Relaxed structures: Fr2ZnCdAs2

Biaxial strain was applied to Fr2ZnCdAs2 in the (0001) plane. Positive strain is tensile. The atoms and the rest of the lattice relaxed, so that the only stress is the imposed one.

Fr2ZnCdAs2 (P-6m2), relaxed in r2SCAN (our DFT code):
{"group": "P-6m2", "cell": {"a": 4.442, "c": 12.042}, "sites": [["As", "1c", "1/3", "2/3", 0], ["As", "1d", "1/3", "2/3", 0.5], ["Cd", "1a", 0, 0, 0], ["Fr", "2i", "2/3", "1/3", 0.253], ["Zn", "1b", 0, 0, 0.5]]}

Fr2ZnCdAs2 (P-6m2), relaxed in PBEsol (our DFT code):
{"group": "P-6m2", "cell": {"a": 4.41, "c": 11.759}, "sites": [["As", "1c", "1/3", "2/3", 0], ["As", "1d", "1/3", "2/3", 0.5], ["Cd", "1a", 0, 0, 0], ["Fr", "2i", "2/3", "1/3", 0.254], ["Zn", "1b", 0, 0, 0.5]]}

Fr2ZnCdAs2 (P-6m2), relaxed in SG4 (VASP):
{"group": "P-6m2", "cell": {"a": 4.411, "c": 11.719}, "sites": [["As", "1c", "1/3", "2/3", 0], ["As", "1d", "1/3", "2/3", 0.5], ["Cd", "1a", 0, 0, 0], ["Fr", "2i", "2/3", "1/3", 0.2538], ["Zn", "1b", 0, 0, 0.5]]}

Fr2ZnCdAs2 (P-6m2), relaxed in r2SCAN+D4+SOC (our DFT code):
{"group": "P-6m2", "cell": {"a": 4.424, "c": 11.928}, "sites": [["As", "1c", "1/3", "2/3", 0], ["As", "1d", "1/3", "2/3", 0.5], ["Cd", "1a", 0, 0, 0], ["Fr", "2i", "2/3", "1/3", 0.253], ["Zn", "1b", 0, 0, 0.5]]}

Fr2ZnCdAs2 (P-6m2), relaxed in HSE06 (our DFT code):
{"group": "P-6m2", "cell": {"a": 4.456, "c": 12.034}, "sites": [["As", "1c", "1/3", "2/3", 0], ["As", "1d", "1/3", "2/3", 0.5], ["Cd", "1a", 0, 0, 0], ["Fr", "2i", "2/3", "1/3", 0.2505], ["Zn", "1b", 0, 0, 0.5]]}

Fr2ZnCdAs2 (P-6m2), relaxed in HSEsol+SOC (our DFT code):
{"group": "P-6m2", "cell": {"a": 4.396, "c": 11.775}, "sites": [["As", "1c", "1/3", "2/3", 0], ["As", "1d", "1/3", "2/3", 0.5], ["Cd", "1a", 0, 0, 0], ["Fr", "2i", "2/3", "1/3", 0.2516], ["Zn", "1b", 0, 0, 0.5]]}

Fr2ZnCdAs2 (P-6m2), +0.5% biaxial strain in the (0001) plane, relaxed in r2SCAN (our DFT code):
{"group": "P-6m2", "cell": {"a": 4.464, "c": 12.03}, "sites": [["As", "1c", "1/3", "2/3", 0], ["As", "1d", "1/3", "2/3", 0.5], ["Cd", "1a", 0, 0, 0], ["Fr", "2i", "2/3", "1/3", 0.2531], ["Zn", "1b", 0, 0, 0.5]]}

Fr2ZnCdAs2 (P-6m2), +0.5% biaxial strain in the (0001) plane, relaxed in PBEsol (our DFT code):
{"group": "P-6m2", "cell": {"a": 4.431, "c": 11.737}, "sites": [["As", "1c", "1/3", "2/3", 0], ["As", "1d", "1/3", "2/3", 0.5], ["Cd", "1a", 0, 0, 0], ["Fr", "2i", "2/3", "1/3", 0.2545], ["Zn", "1b", 0, 0, 0.5]]}

Fr2ZnCdAs2 (P-6m2), +0.5% biaxial strain in the (0001) plane, relaxed in SG4 (VASP):
{"group": "P-6m2", "cell": {"a": 4.434, "c": 11.695}, "sites": [["As", "1c", "1/3", "2/3", 0], ["As", "1d", "1/3", "2/3", 0.5], ["Cd", "1a", 0, 0, 0], ["Fr", "2i", "2/3", "1/3", 0.2542], ["Zn", "1b", 0, 0, 0.5]]}

Fr2ZnCdAs2 (P-6m2), +0.5% biaxial strain in the (0001) plane, relaxed in r2SCAN+D4+SOC (our DFT code):
{"group": "P-6m2", "cell": {"a": 4.445, "c": 11.904}, "sites": [["As", "1c", "1/3", "2/3", 0], ["As", "1d", "1/3", "2/3", 0.5], ["Cd", "1a", 0, 0, 0], ["Fr", "2i", "2/3", "1/3", 0.2531], ["Zn", "1b", 0, 0, 0.5]]}

Fr2ZnCdAs2 (P-6m2), +0.5% biaxial strain in the (0001) plane, relaxed in HSE06 (our DFT code):
{"group": "P-6m2", "cell": {"a": 4.479, "c": 12.021}, "sites": [["As", "1c", "1/3", "2/3", 0], ["As", "1d", "1/3", "2/3", 0.5], ["Cd", "1a", 0, 0, 0], ["Fr", "2i", "2/3", "1/3", 0.2506], ["Zn", "1b", 0, 0, 0.5]]}

Fr2ZnCdAs2 (P-6m2), +0.5% biaxial strain in the (0001) plane, relaxed in HSEsol+SOC (our DFT code):
{"group": "P-6m2", "cell": {"a": 4.417, "c": 11.759}, "sites": [["As", "1c", "1/3", "2/3", 0], ["As", "1d", "1/3", "2/3", 0.5], ["Cd", "1a", 0, 0, 0], ["Fr", "2i", "2/3", "1/3", 0.2514], ["Zn", "1b", 0, 0, 0.5]]}

Fr2ZnCdAs2 (P-6m2), +1% biaxial strain in the (0001) plane, relaxed in r2SCAN (our DFT code):
{"group": "P-6m2", "cell": {"a": 4.486, "c": 12.005}, "sites": [["As", "1c", "1/3", "2/3", 0], ["As", "1d", "1/3", "2/3", 0.5], ["Cd", "1a", 0, 0, 0], ["Fr", "2i", "2/3", "1/3", 0.2531], ["Zn", "1b", 0, 0, 0.5]]}

Fr2ZnCdAs2 (P-6m2), +1% biaxial strain in the (0001) plane, relaxed in PBEsol (our DFT code):
{"group": "P-6m2", "cell": {"a": 4.453, "c": 11.715}, "sites": [["As", "1c", "1/3", "2/3", 0], ["As", "1d", "1/3", "2/3", 0.5], ["Cd", "1a", 0, 0, 0], ["Fr", "2i", "2/3", "1/3", 0.2546], ["Zn", "1b", 0, 0, 0.5]]}

Fr2ZnCdAs2 (P-6m2), +1% biaxial strain in the (0001) plane, relaxed in SG4 (VASP):
{"group": "P-6m2", "cell": {"a": 4.456, "c": 11.674}, "sites": [["As", "1c", "1/3", "2/3", 0], ["As", "1d", "1/3", "2/3", 0.5], ["Cd", "1a", 0, 0, 0], ["Fr", "2i", "2/3", "1/3", 0.2546], ["Zn", "1b", 0, 0, 0.5]]}

Fr2ZnCdAs2 (P-6m2), +1% biaxial strain in the (0001) plane, relaxed in r2SCAN+D4+SOC (our DFT code):
{"group": "P-6m2", "cell": {"a": 4.467, "c": 11.879}, "sites": [["As", "1c", "1/3", "2/3", 0], ["As", "1d", "1/3", "2/3", 0.5], ["Cd", "1a", 0, 0, 0], ["Fr", "2i", "2/3", "1/3", 0.2531], ["Zn", "1b", 0, 0, 0.5]]}

Fr2ZnCdAs2 (P-6m2), +1% biaxial strain in the (0001) plane, relaxed in HSE06 (our DFT code):
{"group": "P-6m2", "cell": {"a": 4.502, "c": 12.001}, "sites": [["As", "1c", "1/3", "2/3", 0], ["As", "1d", "1/3", "2/3", 0.5], ["Cd", "1a", 0, 0, 0], ["Fr", "2i", "2/3", "1/3", 0.2506], ["Zn", "1b", 0, 0, 0.5]]}

Fr2ZnCdAs2 (P-6m2), +1% biaxial strain in the (0001) plane, relaxed in HSEsol+SOC (our DFT code):
{"group": "P-6m2", "cell": {"a": 4.439, "c": 11.733}, "sites": [["As", "1c", "1/3", "2/3", 0], ["As", "1d", "1/3", "2/3", 0.5], ["Cd", "1a", 0, 0, 0], ["Fr", "2i", "2/3", "1/3", 0.2513], ["Zn", "1b", 0, 0, 0.5]]}

Fr2ZnCdAs2 (P-6m2), +1.5% biaxial strain in the (0001) plane, relaxed in r2SCAN (our DFT code):
{"group": "P-6m2", "cell": {"a": 4.508, "c": 11.976}, "sites": [["As", "1c", "1/3", "2/3", 0], ["As", "1d", "1/3", "2/3", 0.5], ["Cd", "1a", 0, 0, 0], ["Fr", "2i", "2/3", "1/3", 0.2531], ["Zn", "1b", 0, 0, 0.5]]}

Fr2ZnCdAs2 (P-6m2), +1.5% biaxial strain in the (0001) plane, relaxed in PBEsol (our DFT code):
{"group": "P-6m2", "cell": {"a": 4.475, "c": 11.69}, "sites": [["As", "1c", "1/3", "2/3", 0], ["As", "1d", "1/3", "2/3", 0.5], ["Cd", "1a", 0, 0, 0], ["Fr", "2i", "2/3", "1/3", 0.2546], ["Zn", "1b", 0, 0, 0.5]]}

Fr2ZnCdAs2 (P-6m2), +1.5% biaxial strain in the (0001) plane, relaxed in SG4 (VASP):
{"group": "P-6m2", "cell": {"a": 4.478, "c": 11.655}, "sites": [["As", "1c", "1/3", "2/3", 0], ["As", "1d", "1/3", "2/3", 0.5], ["Cd", "1a", 0, 0, 0], ["Fr", "2i", "2/3", "1/3", 0.2548], ["Zn", "1b", 0, 0, 0.5]]}

Fr2ZnCdAs2 (P-6m2), +1.5% biaxial strain in the (0001) plane, relaxed in r2SCAN+D4+SOC (our DFT code):
{"group": "P-6m2", "cell": {"a": 4.489, "c": 11.855}, "sites": [["As", "1c", "1/3", "2/3", 0], ["As", "1d", "1/3", "2/3", 0.5], ["Cd", "1a", 0, 0, 0], ["Fr", "2i", "2/3", "1/3", 0.2532], ["Zn", "1b", 0, 0, 0.5]]}

Fr2ZnCdAs2 (P-6m2), +1.5% biaxial strain in the (0001) plane, relaxed in HSE06 (our DFT code):
{"group": "P-6m2", "cell": {"a": 4.524, "c": 11.985}, "sites": [["As", "1c", "1/3", "2/3", 0], ["As", "1d", "1/3", "2/3", 0.5], ["Cd", "1a", 0, 0, 0], ["Fr", "2i", "2/3", "1/3", 0.2509], ["Zn", "1b", 0, 0, 0.5]]}

Fr2ZnCdAs2 (P-6m2), +1.5% biaxial strain in the (0001) plane, relaxed in HSEsol+SOC (our DFT code):
{"group": "P-6m2", "cell": {"a": 4.461, "c": 11.709}, "sites": [["As", "1c", "1/3", "2/3", 0], ["As", "1d", "1/3", "2/3", 0.5], ["Cd", "1a", 0, 0, 0], ["Fr", "2i", "2/3", "1/3", 0.2515], ["Zn", "1b", 0, 0, 0.5]]}

Fr2ZnCdAs2 (P-6m2), +1.5% biaxial strain in the (0001) plane, other dimensions held, relaxed in r2SCAN (our DFT code):
{"group": "P-6m2", "cell": {"a": 4.508, "c": 12.043}, "sites": [["As", "1c", "1/3", "2/3", 0], ["As", "1d", "1/3", "2/3", 0.5], ["Cd", "1a", 0, 0, 0], ["Fr", "2i", "2/3", "1/3", 0.253], ["Zn", "1b", 0, 0, 0.5]]}

Fr2ZnCdAs2 (P-6m2), +1.5% biaxial strain in the (0001) plane, other dimensions held, relaxed in PBEsol (our DFT code):
{"group": "P-6m2", "cell": {"a": 4.475, "c": 11.759}, "sites": [["As", "1c", "1/3", "2/3", 0], ["As", "1d", "1/3", "2/3", 0.5], ["Cd", "1a", 0, 0, 0], ["Fr", "2i", "2/3", "1/3", 0.2546], ["Zn", "1b", 0, 0, 0.5]]}

Fr2ZnCdAs2 (P-6m2), +1.5% biaxial strain in the (0001) plane, other dimensions held, relaxed in SG4 (VASP):
{"group": "P-6m2", "cell": {"a": 4.478, "c": 11.716}, "sites": [["As", "1c", "1/3", "2/3", 0], ["As", "1d", "1/3", "2/3", 0.5], ["Cd", "1a", 0, 0, 0], ["Fr", "2i", "2/3", "1/3", 0.2547], ["Zn", "1b", 0, 0, 0.5]]}

Fr2ZnCdAs2 (P-6m2), +1.5% biaxial strain in the (0001) plane, other dimensions held, relaxed in r2SCAN+D4+SOC (our DFT code):
{"group": "P-6m2", "cell": {"a": 4.489, "c": 11.929}, "sites": [["As", "1c", "1/3", "2/3", 0], ["As", "1d", "1/3", "2/3", 0.5], ["Cd", "1a", 0, 0, 0], ["Fr", "2i", "2/3", "1/3", 0.2532], ["Zn", "1b", 0, 0, 0.5]]}

Fr2ZnCdAs2 (P-6m2), +1.5% biaxial strain in the (0001) plane, other dimensions held, relaxed in HSE06 (our DFT code):
{"group": "P-6m2", "cell": {"a": 4.524, "c": 12.035}, "sites": [["As", "1c", "1/3", "2/3", 0], ["As", "1d", "1/3", "2/3", 0.5], ["Cd", "1a", 0, 0, 0], ["Fr", "2i", "2/3", "1/3", 0.251], ["Zn", "1b", 0, 0, 0.5]]}
